Relaxed structures from a DFT study of an O vacancy near the interface of amorphous Al2O3 on amorphous InGa3Zn2O8

They can include metastable forms and reference structures, such as a clean host or a free molecule. Learned potentials proposed many of the starting structures, and made any amorphous part.

A reaction's end (Al52Ga30H2In10O157Zn20), relaxed in r2SCAN:
271
Lattice="11 0 0 0 11 0 0 0 25.3497" pbc="T T T"
Ga 8.336 3.774 0.097
O 7.881 9.416 0.168
O 0.252 9.868 0.211
H 8.658 6.232 0.307
In 2.534 3.911 0.411
Zn 7.486 0.321 0.703
Zn 3.624 0.69 0.667
O 5.658 7.191 0.673
Ga 3.541 7.393 0.922
Ga 5.562 5.232 0.957
O 8.941 5.56 0.952
O 1.576 7.755 0.983
Ga 9.566 9.18 0.953
O 3.708 5.506 1.066
O 5.786 3.199 1.167
In 0.252 6.218 1.447
O 2.966 2.277 1.643
Zn 10.988 2.832 1.637
O 9.056 2.975 1.553
O 3.27 10.058 1.612
O 0.303 0.922 1.703
Zn 1.399 10.143 1.927
O 8.944 10.608 2.099
O 6.212 0.361 2.159
O 9.9 7.791 2.232
O 0.861 4.379 2.333
Ga 6.027 2.116 2.61
O 3.958 7.823 2.717
O 6.033 5.529 2.775
Zn 8.34 6.466 2.866
O 7.265 8.056 3.01
Ga 10.185 0.4 3.242
Zn 8.804 3.627 3.329
Ga 5.647 7.31 3.328
Ga 3.827 9.808 3.358
Ga 2.843 2.027 3.455
In 7.252 10.068 3.505
O 0.939 6.698 3.635
O 0.337 9.872 3.583
O 4.649 2.543 3.853
O 7.319 2.462 3.859
Zn 4.812 4.598 3.926
Ga 10.737 8.097 3.923
O 2.786 0.294 3.958
Ga 1.312 4.747 4.093
O 9.998 2.001 4.218
Zn 2.787 7.123 4.245
O 8.764 5.26 4.271
O 5.376 9.74 4.34
O 1.796 2.925 4.619
O 3.11 5.24 4.621
O 8.768 10.758 4.834
O 2.928 8.89 4.967
O 5.175 7.215 5.133
Zn 1.616 10.353 5.128
Ga 8.287 1.574 5.206
Ga 5.446 2.445 5.59
O 5.906 4.246 5.603
O 10.058 8 5.588
O 0.53 4.737 5.798
Zn 10.67 2.957 5.917
Ga 4.592 8.845 5.944
O 6.621 1.092 6.003
In 7.818 5.021 6.209
Zn 4.815 5.867 6.407
O 8.715 2.901 6.488
In 2.424 3.873 6.599
Zn 10.765 6.355 6.615
O 4.012 2.416 6.745
In 9.169 9.607 6.67
O 0.598 10.294 6.705
O 4.527 10.447 6.952
O 7.121 9.173 7.144
Ga 6.314 10.807 7.356
O 0.92 2.492 7.454
O 9.219 5.736 7.489
O 1.37 7.056 7.474
O 6.344 6.007 7.621
O 4.242 8.044 7.737
Zn 1.5 0.634 7.753
O 3.675 5.097 7.752
Ga 0.888 8.749 7.803
O 8.871 0.283 8.048
Ga 4.438 1.915 8.462
In 8.038 2.242 8.493
O 10.134 8.871 8.475
Ga 3.873 9.783 8.646
O 6.132 1.175 8.652
Zn 2.936 6.728 8.7
In 6.226 7.829 8.737
O 3.141 0.72 8.888
Ga 5.471 4.835 8.946
O 2.067 9.466 8.967
O 7.143 4.022 9.14
Ga 0.372 2.751 9.249
Zn 8.799 5.156 9.266
O 9.649 3.239 9.536
O 5.515 9.71 9.579
O 0.266 0.877 9.718
O 4.524 3.29 9.671
O 1.655 3.968 9.797
Ga 9.6 10.928 9.759
O 4.888 6.324 9.93
Ga 9.534 7.911 9.923
O 7.817 7.285 9.963
O 10.146 6.25 10.348
Zn 1.917 0.03 10.367
Zn 6.306 0.239 10.545
O 8.208 0.996 10.55
O 2.26 6.937 10.676
Ga 3.106 3.351 10.823
O 9.806 9.48 10.994
In 0.83 5.434 11.147
O 3.032 9.845 11.358
O 2.463 1.774 11.542
In 9.126 2.595 11.639
Zn 7.804 6.305 11.724
Ga 4.374 6.417 11.714
Ga 2.226 8.344 11.928
O 5.333 1.05 12.04
O 0.008 3.525 11.953
O 3.522 4.698 12.035
O 8.241 4.478 12.166
O 6.045 6.917 12.387
Zn 3.678 0.228 12.534
O 10.288 1.117 12.842
Ga 1.071 1.59 12.799
Ga 9.847 9.099 12.833
O 3.497 7.496 13.017
O 8.495 7.828 12.971
O 0.646 8.345 13
O 0.655 5.646 13.273
Ga 6.188 1.885 13.393
O 1.957 0.101 13.512
Ga 6.726 8.245 13.508
O 8.031 2.136 13.64
O 5.992 3.694 13.682
Al 0.055 4.064 13.654
Al 7.837 4.091 13.841
Zn 4.12 4.173 13.752
O 6.572 10.039 13.77
O 1.277 2.875 14.085
Al 0.738 7.061 14.259
O 9.722 10.033 14.418
Ga 9.457 0.959 14.582
O 9.573 4.058 14.605
O 7.515 5.6 14.807
Al 3.76 7.513 14.836
O 4.224 5.714 15.033
O 5.527 1.37 15.108
O 5.799 7.618 15.091
O 3.381 9.323 15.095
Al 2.014 10.49 15.135
O 2.106 6.798 15.286
O 10.366 7.288 15.308
Al 6.494 10.855 15.297
O 3.309 3.439 15.497
Al 5.898 5.79 15.626
Al 8.815 6.493 15.705
Al 1.469 2.52 15.846
O 8.09 0.376 15.905
O 10.566 1.916 15.919
Al 2.58 5.133 15.882
Al 9.979 8.999 15.901
O 2.312 0.966 16.046
O 0.695 9.669 16.046
Al 4.82 2.71 16.15
O 8.313 8.214 16.089
O 0.878 4.29 16.169
Al 9.902 3.604 16.4
O 5.861 4.128 16.494
O 5.778 9.822 16.514
Al 6.631 8.222 16.709
Al 4.105 9.393 16.725
O 8.179 2.893 16.93
O 9.066 5.212 16.939
O 4.114 7.677 16.994
O 6.744 6.376 17.184
Al 7.4 4.434 17.351
Al 8.064 1.236 17.455
O 4.377 1.949 17.644
O 2.724 5.325 17.624
O 2.948 10.207 17.657
O 1.623 2.536 17.819
Al 1.192 9.628 17.778
Al 2.752 1.033 17.91
Al 2.959 6.999 18.13
O 10.284 9.116 18.146
Al 1.265 4.361 18.222
O 1.493 7.966 18.249
O 6.627 0.647 18.311
O 10.378 3.483 18.259
O 6.95 8.554 18.438
O 9.442 0.834 18.494
O 0.967 0.212 18.604
Al 0.01 1.823 18.558
O 0.216 5.747 18.632
Al 7.356 6.856 18.907
Al 9.569 5.071 19.002
Al 10.848 7.451 18.986
O 7.625 4.758 19.088
O 9.088 6.875 19.132
Al 5.207 1.561 19.179
Al 6.473 10.085 19.314
Al 9.549 10.262 19.34
O 4.834 9.362 19.614
O 3.482 0.938 19.667
O 3.584 6.823 19.752
O 1.989 4.256 20.016
O 6.045 2.904 20.106
O 6.069 6.44 20.056
O 8.037 10.085 20.206
O 0.543 1.909 20.286
Al 1.075 0.164 20.475
Al 6.235 4.7 20.474
O 5.785 0.448 20.598
Al 5.008 7.829 20.573
O 2.188 9.751 20.595
O 0.283 7.517 20.714
Al 3.877 10.461 20.659
O 9.855 4.766 20.779
Al 3.047 5.493 20.754
O 10.521 10.343 20.78
Al 1.429 3.067 21.207
O 4.472 4.602 21.347
Al 6.621 1.793 21.437
Al 1.849 8.149 21.518
Al 0.194 5.848 21.614
O 6.344 8.531 21.62
O 3.717 8.257 21.831
O 8.323 2.267 21.906
O 1.971 6.285 21.899
Al 7.675 9.565 21.852
Al 8.874 4.022 22.047
O 7.281 4.849 21.994
O 2.791 2.431 22.216
O 1.103 0.386 22.284
O 0.621 4.05 22.395
O 4.011 10.933 22.484
Al 4.217 3.397 22.617
Al 10.723 10.183 22.574
O 9.176 9.093 22.695
O 7.184 0.1 22.816
O 5.712 2.453 22.817
Al 2.576 0.83 23.031
O 10.178 6.176 23.011
O 0.911 8.827 23.085
Al 8.499 1.294 23.417
Al 6.693 5.758 23.404
O 5.141 6.411 23.369
Al 4.438 7.968 23.373
Al 9.368 7.563 23.538
Al 5.473 10.836 23.508
O 10.013 0.471 23.838
O 9.316 3.796 23.819
Al 0.076 4.087 24.036
O 7.731 7.072 24.074
O 5.574 9.18 24.093
O 4.097 3.49 24.379
O 3.18 8.189 24.582
O 2.134 0.497 24.686
Al 5.731 2.626 24.738
O 7.605 1.936 24.828
O 6.706 4.57 24.779
Al 1.472 8.674 24.773
O 5.193 0.885 24.888
O 0.52 2.617 24.999
Al 0.399 0.787 25.145
O 0.956 5.183 25.081
H 9.997 7.867 25.055
Al 6.695 8.216 25.05

A reaction's end (Al52Ga30H2In10O157Zn20), relaxed in r2SCAN:
271
Lattice="11 0 0 0 11 0 0 0 25.3497" pbc="T T T"
Ga 8.39 3.954 0.214
O 0.175 9.751 0.196
O 7.58 9.497 0.334
In 2.535 3.846 0.456
Zn 7.084 0.335 0.56
Zn 3.571 0.615 0.664
O 5.543 7.18 0.685
Ga 5.528 5.225 0.967
Ga 3.466 7.32 0.984
Ga 9.37 9.151 0.98
O 9.023 5.536 1.076
O 5.755 3.197 1.194
O 3.669 5.437 1.176
O 1.522 7.702 1.151
In 0.08 6.149 1.337
O 8.99 2.886 1.601
O 0.317 0.867 1.716
O 2.976 2.219 1.68
Zn 10.931 2.776 1.655
O 3.23 10.043 1.704
Zn 1.356 9.653 1.842
O 8.944 10.524 2.209
O 6.14 0.381 2.254
O 9.89 7.783 2.327
O 0.787 4.361 2.353
Ga 6.027 2.145 2.639
Zn 8.338 6.419 2.725
O 6.009 5.514 2.793
O 3.928 7.785 2.78
O 7.262 7.994 3.084
Ga 10.279 0.324 3.18
Zn 8.719 3.686 3.282
Ga 5.63 7.293 3.36
Ga 3.826 9.816 3.417
Ga 2.839 1.984 3.475
In 7.252 10.025 3.456
O 0.391 9.798 3.608
O 0.929 6.658 3.793
O 7.297 2.472 3.932
O 4.637 2.577 3.879
Zn 4.771 4.608 3.919
Ga 10.706 8.042 3.968
O 2.894 0.311 4.132
Ga 1.265 4.751 4.092
O 10.019 1.832 4.269
O 8.725 5.26 4.291
Zn 2.766 7.102 4.296
O 5.394 9.688 4.371
O 1.765 2.899 4.613
O 3.089 5.193 4.687
O 8.639 10.67 4.941
O 2.924 8.868 5.032
Zn 1.608 10.332 5.123
Ga 8.306 1.515 5.199
O 5.157 7.187 5.178
Ga 5.477 2.459 5.577
O 5.909 4.263 5.627
O 10.066 7.984 5.656
O 0.515 4.671 5.831
Zn 10.716 2.861 5.868
Ga 4.587 8.82 5.97
O 6.631 1.129 6.075
In 7.82 4.986 6.202
Zn 4.802 5.842 6.439
O 8.758 2.847 6.492
In 2.438 3.849 6.554
Zn 10.755 6.304 6.616
In 9.138 9.573 6.699
O 0.553 10.288 6.681
O 4.047 2.431 6.752
O 4.526 10.422 6.977
O 7.104 9.165 7.215
Ga 6.301 10.803 7.359
O 0.962 2.435 7.452
O 9.194 5.712 7.494
O 1.359 7.033 7.457
O 6.324 6.001 7.663
Ga 0.862 8.724 7.748
Zn 1.514 0.56 7.769
O 3.639 5.077 7.765
O 4.216 8.031 7.794
O 8.887 0.255 8.09
Ga 4.453 1.917 8.464
In 8.056 2.211 8.487
O 10.13 8.819 8.463
O 6.138 1.159 8.677
Zn 2.89 6.693 8.719
Ga 3.863 9.777 8.675
In 6.192 7.823 8.774
O 3.163 0.727 8.896
O 2.023 9.54 8.873
Ga 5.468 4.825 8.962
O 7.14 3.985 9.097
Ga 0.384 2.73 9.221
Zn 8.781 5.126 9.269
O 9.667 3.222 9.539
O 5.495 9.703 9.622
O 0.262 0.874 9.73
O 4.518 3.29 9.675
O 1.626 3.956 9.82
Ga 9.598 10.943 9.805
Ga 9.522 7.904 9.924
O 4.87 6.297 9.968
O 7.795 7.321 9.979
Zn 1.92 0.04 10.365
O 10.078 6.226 10.375
Zn 6.309 0.238 10.555
O 8.212 1.014 10.566
O 2.114 6.928 10.617
Ga 3.092 3.349 10.826
O 9.811 9.478 10.986
In 0.757 5.393 11.196
O 3.019 9.798 11.294
O 2.461 1.747 11.5
In 9.167 2.607 11.676
Zn 7.86 6.32 11.737
Ga 4.45 6.373 11.768
Ga 2.208 8.297 11.885
O 5.324 1.031 12.038
O 3.538 4.681 12.04
O 0.01 3.538 12.066
O 8.207 4.468 12.127
O 6.095 6.909 12.411
Zn 3.685 0.167 12.507
O 10.293 1.05 12.802
Ga 1.07 1.545 12.764
Ga 9.87 9.125 12.847
O 3.509 7.487 12.969
O 8.523 7.848 12.965
O 0.647 8.348 12.986
O 0.678 5.662 13.294
Ga 6.195 1.871 13.385
O 1.975 0.049 13.472
Ga 6.76 8.251 13.533
O 8.039 2.118 13.608
O 5.997 3.683 13.659
Al 0.175 4.075 13.847
Zn 4.117 4.139 13.763
Al 7.836 4.104 13.817
O 6.589 10.048 13.76
O 1.387 2.785 14.024
Al 0.733 7.086 14.272
O 9.729 10.034 14.442
Ga 9.46 0.95 14.572
O 9.544 4.032 14.579
O 7.514 5.623 14.778
Al 3.773 7.527 14.808
O 4.223 5.723 15
O 5.534 1.372 15.098
O 5.791 7.633 15.086
O 3.419 9.328 15.082
Al 2.046 10.489 15.118
O 2.123 6.846 15.271
O 10.366 7.301 15.328
Al 6.499 10.855 15.297
O 3.329 3.45 15.503
Al 5.897 5.81 15.613
Al 8.802 6.511 15.708
Al 1.527 2.53 15.799
O 0.857 4.319 15.826
Al 2.559 5.158 15.84
O 8.088 0.391 15.9
O 10.576 1.923 15.877
O 2.345 0.968 16.024
Al 9.992 9.013 15.953
O 0.728 9.671 16.024
Al 4.839 2.716 16.147
O 8.303 8.231 16.082
Al 9.858 3.588 16.364
O 5.866 4.146 16.466
O 5.787 9.823 16.509
Al 6.637 8.235 16.736
Al 4.121 9.382 16.731
O 8.162 2.892 16.947
O 9.05 5.207 16.916
O 4.114 7.667 17.01
O 6.74 6.393 17.172
Al 7.383 4.445 17.354
Al 8.048 1.228 17.465
O 4.411 1.964 17.642
O 2.654 5.319 17.589
O 2.972 10.224 17.643
O 1.645 2.603 17.741
Al 1.222 9.652 17.757
Al 2.78 1.055 17.892
Al 2.941 6.992 18.132
O 10.274 9.145 18.081
O 10.419 3.504 18.174
O 1.488 7.986 18.231
O 6.633 0.63 18.335
Al 1.288 4.36 18.345
O 9.454 0.841 18.466
Al 0.015 1.833 18.493
O 6.942 8.561 18.466
O 0.992 0.25 18.55
O 0.219 5.761 18.58
Al 9.563 5.086 18.948
Al 7.344 6.855 18.925
Al 10.842 7.464 18.947
O 7.61 4.804 19.077
O 9.089 6.893 19.074
Al 5.235 1.577 19.197
Al 9.546 10.272 19.327
Al 6.478 10.079 19.405
O 4.81 9.384 19.625
O 3.493 0.979 19.65
O 3.544 6.81 19.761
O 6.061 2.933 20.113
O 1.968 4.265 20.068
O 6.048 6.458 20.076
O 0.555 1.943 20.209
O 8.07 10.098 20.238
Al 1.069 0.199 20.446
Al 6.23 4.719 20.515
O 5.807 0.485 20.624
Al 4.995 7.856 20.602
O 2.189 9.791 20.551
Al 3.864 10.507 20.645
O 9.882 4.733 20.677
O 0.262 7.534 20.675
O 10.538 10.344 20.749
Al 3.018 5.517 20.819
Al 1.372 3.055 21.246
O 4.445 4.605 21.368
Al 6.665 1.847 21.466
Al 1.818 8.198 21.491
Al 0.106 5.876 21.564
O 6.346 8.617 21.57
O 3.676 8.228 21.839
O 1.876 6.285 21.924
Al 7.73 9.56 21.904
O 8.335 2.356 21.972
O 7.262 4.881 22.026
O 1.066 0.487 22.237
Al 8.962 4.245 22.15
O 2.751 2.472 22.263
O 0.49 4.006 22.411
O 3.979 10.964 22.454
Al 4.203 3.405 22.648
Al 10.726 10.209 22.567
O 5.69 2.457 22.829
O 9.788 6.051 22.771
O 9.226 9.053 22.756
O 7.199 0.089 22.861
Al 2.539 0.832 23.033
O 0.995 8.948 22.98
Al 6.647 5.79 23.427
O 5.059 6.37 23.372
Al 4.28 7.892 23.427
Al 8.518 1.379 23.474
Al 5.448 10.802 23.459
Al 9.34 7.488 23.645
O 10.015 0.475 23.856
O 9.332 3.749 23.938
O 7.6 7.17 24.01
Al 0.102 3.901 24.092
O 5.403 9.147 24.081
O 4.105 3.479 24.418
H 0.004 7.255 24.447
O 2.994 7.981 24.613
O 2.131 0.46 24.68
Al 5.761 2.633 24.745
Al 1.22 8.368 24.687
O 6.702 4.616 24.833
O 5.203 0.838 24.902
O 7.548 1.962 24.851
Al 6.572 8.222 25.049
O 0.556 2.505 25.067
O 0.974 5.067 25.065
Al 0.401 0.661 25.197
H 9.361 7.922 25.313

A reaction's end (Al52Ga30H2In10O157Zn20), relaxed in r2SCAN:
271
Lattice="11 0 0 0 11 0 0 0 25.3497" pbc="T T T"
Ga 8.336 3.775 0.102
O 7.88 9.417 0.173
O 0.252 9.868 0.216
H 8.656 6.231 0.312
In 2.533 3.912 0.417
Zn 7.483 0.322 0.711
Zn 3.623 0.692 0.673
O 5.657 7.191 0.678
Ga 3.539 7.392 0.93
Ga 5.561 5.233 0.965
O 8.94 5.559 0.957
O 1.574 7.754 0.989
Ga 9.564 9.182 0.959
O 3.707 5.506 1.072
O 5.784 3.201 1.173
In 0.249 6.218 1.453
O 2.964 2.278 1.649
Zn 10.987 2.833 1.642
O 9.055 2.975 1.56
O 3.267 10.059 1.617
O 0.3 0.923 1.707
Zn 1.396 10.148 1.933
O 8.941 10.609 2.105
O 6.21 0.365 2.167
O 9.896 7.792 2.236
O 0.858 4.38 2.339
Ga 6.025 2.12 2.617
O 3.955 7.824 2.724
O 6.03 5.532 2.783
Zn 8.337 6.469 2.873
O 7.262 8.059 3.018
Ga 10.182 0.403 3.247
Zn 8.804 3.631 3.335
Ga 5.644 7.312 3.337
Ga 3.822 9.809 3.364
Ga 2.841 2.03 3.461
In 7.248 10.07 3.512
O 0.934 6.7 3.642
O 0.333 9.874 3.587
O 4.646 2.547 3.86
O 7.316 2.47 3.867
Zn 4.806 4.603 3.933
Ga 10.732 8.099 3.927
O 2.782 0.296 3.962
Ga 1.307 4.748 4.101
O 9.995 2.003 4.224
O 8.762 5.263 4.278
Zn 2.78 7.125 4.253
O 5.372 9.741 4.346
O 1.793 2.926 4.626
O 3.105 5.243 4.63
O 8.763 10.762 4.84
O 2.923 8.893 4.973
O 5.17 7.219 5.142
Zn 1.61 10.357 5.132
Ga 8.283 1.579 5.211
Ga 5.443 2.452 5.597
O 5.902 4.253 5.61
O 10.047 8.002 5.59
O 0.524 4.737 5.806
Zn 10.669 2.954 5.923
O 6.617 1.097 6.008
Ga 4.585 8.848 5.951
In 7.814 5.025 6.215
Zn 4.81 5.872 6.417
O 8.713 2.904 6.495
In 2.42 3.877 6.608
Zn 10.758 6.359 6.615
In 9.165 9.613 6.676
O 0.586 10.297 6.705
O 4.011 2.424 6.754
O 4.519 10.452 6.955
O 7.115 9.181 7.148
Ga 6.306 10.812 7.359
O 0.919 2.49 7.459
O 9.213 5.743 7.498
O 1.367 7.059 7.466
O 6.338 6.013 7.633
O 4.233 8.049 7.747
Zn 1.497 0.628 7.763
O 3.669 5.104 7.763
Ga 0.882 8.75 7.801
O 8.875 0.286 8.058
Ga 4.436 1.923 8.471
In 8.036 2.243 8.499
O 10.13 8.864 8.475
O 6.13 1.181 8.656
Zn 2.923 6.73 8.71
In 6.218 7.839 8.742
Ga 3.866 9.791 8.652
O 3.141 0.729 8.898
Ga 5.466 4.843 8.956
O 2.056 9.488 8.957
O 7.138 4.024 9.146
Ga 0.371 2.752 9.253
Zn 8.791 5.151 9.268
O 9.647 3.24 9.543
O 5.508 9.719 9.582
O 0.264 0.882 9.729
O 4.521 3.297 9.68
O 1.649 3.973 9.803
Ga 9.6 10.933 9.769
O 4.878 6.332 9.947
Ga 9.524 7.918 9.926
O 7.801 7.317 9.979
Zn 1.915 0.037 10.376
O 10.101 6.248 10.38
Zn 6.305 0.241 10.549
O 8.205 0.998 10.558
O 2.197 6.949 10.651
Ga 3.101 3.361 10.831
O 9.816 9.483 10.998
In 0.805 5.435 11.148
O 3.028 9.841 11.356
O 2.466 1.78 11.549
In 9.128 2.592 11.648
Zn 7.844 6.308 11.728
Ga 4.421 6.402 11.741
Ga 2.227 8.331 11.916
O 5.336 1.045 12.049
O 0.009 3.524 11.961
O 3.533 4.702 12.044
O 8.244 4.471 12.175
O 6.08 6.9 12.411
Zn 3.679 0.222 12.534
O 10.293 1.115 12.849
Ga 1.075 1.592 12.806
Ga 9.864 9.106 12.839
O 3.511 7.491 13.002
O 8.518 7.828 12.982
O 0.657 8.348 13.009
O 0.647 5.649 13.277
Ga 6.192 1.881 13.4
O 1.962 0.103 13.515
Ga 6.75 8.241 13.523
O 8.035 2.133 13.649
O 5.995 3.69 13.69
Al 0.057 4.065 13.662
Al 7.838 4.088 13.849
Zn 4.12 4.163 13.76
O 6.585 10.035 13.777
O 1.281 2.877 14.091
Al 0.738 7.062 14.264
O 9.728 10.033 14.428
Ga 9.461 0.958 14.59
O 9.575 4.055 14.614
O 7.52 5.597 14.816
Al 3.767 7.51 14.828
O 4.23 5.713 15.033
O 5.532 1.367 15.115
O 5.803 7.617 15.096
O 3.386 9.319 15.094
Al 2.019 10.488 15.136
O 2.114 6.796 15.28
O 10.373 7.287 15.322
Al 6.501 10.853 15.304
O 3.313 3.437 15.504
Al 5.902 5.789 15.631
Al 8.82 6.491 15.714
O 8.095 0.374 15.914
O 10.57 1.915 15.927
Al 1.473 2.519 15.852
Al 2.585 5.134 15.886
Al 9.984 8.998 15.912
O 2.316 0.964 16.05
O 8.314 8.212 16.093
O 0.702 9.666 16.05
Al 4.825 2.708 16.155
O 0.883 4.29 16.175
Al 9.904 3.602 16.407
O 5.863 4.127 16.5
O 5.781 9.82 16.519
Al 6.633 8.22 16.716
Al 4.108 9.389 16.725
O 8.181 2.892 16.938
O 9.069 5.21 16.948
O 4.121 7.675 17.002
O 6.747 6.374 17.191
Al 7.402 4.434 17.358
Al 8.067 1.235 17.463
O 4.381 1.948 17.649
O 2.727 5.326 17.628
O 2.954 10.205 17.659
O 1.627 2.534 17.823
Al 1.198 9.627 17.781
Al 2.756 1.031 17.914
Al 2.964 7 18.137
O 10.286 9.115 18.145
Al 1.268 4.361 18.225
O 6.63 0.646 18.317
O 10.382 3.481 18.264
O 1.496 7.965 18.253
O 6.954 8.553 18.444
O 9.446 0.832 18.5
O 0.972 0.21 18.608
Al 0.014 1.821 18.561
O 0.22 5.746 18.637
Al 7.359 6.855 18.914
Al 9.572 5.07 19.006
Al 10.852 7.45 18.99
O 7.627 4.758 19.095
O 9.091 6.874 19.137
Al 5.209 1.56 19.185
Al 6.476 10.084 19.32
Al 9.551 10.259 19.344
O 4.837 9.361 19.621
O 3.485 0.935 19.671
O 3.585 6.823 19.76
O 1.992 4.255 20.02
O 6.046 2.903 20.112
O 6.071 6.439 20.062
O 8.039 10.085 20.211
O 0.547 1.907 20.29
Al 1.079 0.162 20.479
Al 6.236 4.7 20.48
O 5.787 0.447 20.605
Al 5.011 7.828 20.581
O 2.192 9.749 20.6
O 0.286 7.516 20.719
Al 3.88 10.46 20.665
O 9.857 4.765 20.784
Al 3.048 5.492 20.76
O 10.524 10.34 20.783
Al 1.43 3.066 21.211
Al 6.622 1.792 21.444
O 4.474 4.601 21.353
Al 1.851 8.148 21.523
Al 0.196 5.848 21.618
O 6.347 8.529 21.626
O 3.719 8.257 21.838
O 8.324 2.266 21.911
O 1.972 6.284 21.904
Al 7.676 9.565 21.858
O 7.282 4.848 22
Al 8.875 4.022 22.052
O 2.792 2.43 22.22
O 1.105 0.384 22.288
O 0.622 4.05 22.4
O 4.012 10.933 22.49
Al 4.217 3.396 22.622
Al 10.724 10.182 22.578
O 9.178 9.093 22.7
O 7.184 0.1 22.822
O 5.712 2.453 22.823
Al 2.577 0.83 23.036
O 10.179 6.176 23.016
O 0.912 8.826 23.091
Al 8.5 1.294 23.423
Al 6.694 5.757 23.41
O 5.142 6.411 23.374
Al 4.438 7.967 23.381
Al 9.369 7.563 23.544
Al 5.473 10.836 23.514
O 10.014 0.471 23.841
O 9.316 3.796 23.824
Al 0.076 4.087 24.041
O 7.732 7.072 24.081
O 5.574 9.18 24.099
O 4.096 3.49 24.385
O 3.179 8.189 24.589
O 2.134 0.499 24.691
Al 5.731 2.627 24.744
O 7.606 1.937 24.834
O 6.705 4.569 24.785
Al 1.472 8.673 24.78
O 5.194 0.885 24.895
O 0.52 2.618 25.003
Al 0.398 0.788 25.149
O 0.956 5.184 25.086
H 9.996 7.865 25.061
Al 6.696 8.216 25.057
